Relaxed crystal structures

YBO3 (R-3c), relaxed in r2SCANh:
{"group": "R-3c", "cell": {"a": 4.964, "c": 16.623}, "sites": [["Y", "6b", 0, 0, 0], ["B", "6a", 0, 0, 0.25], ["O", "18e", 0.277, 0, 0.25]]}
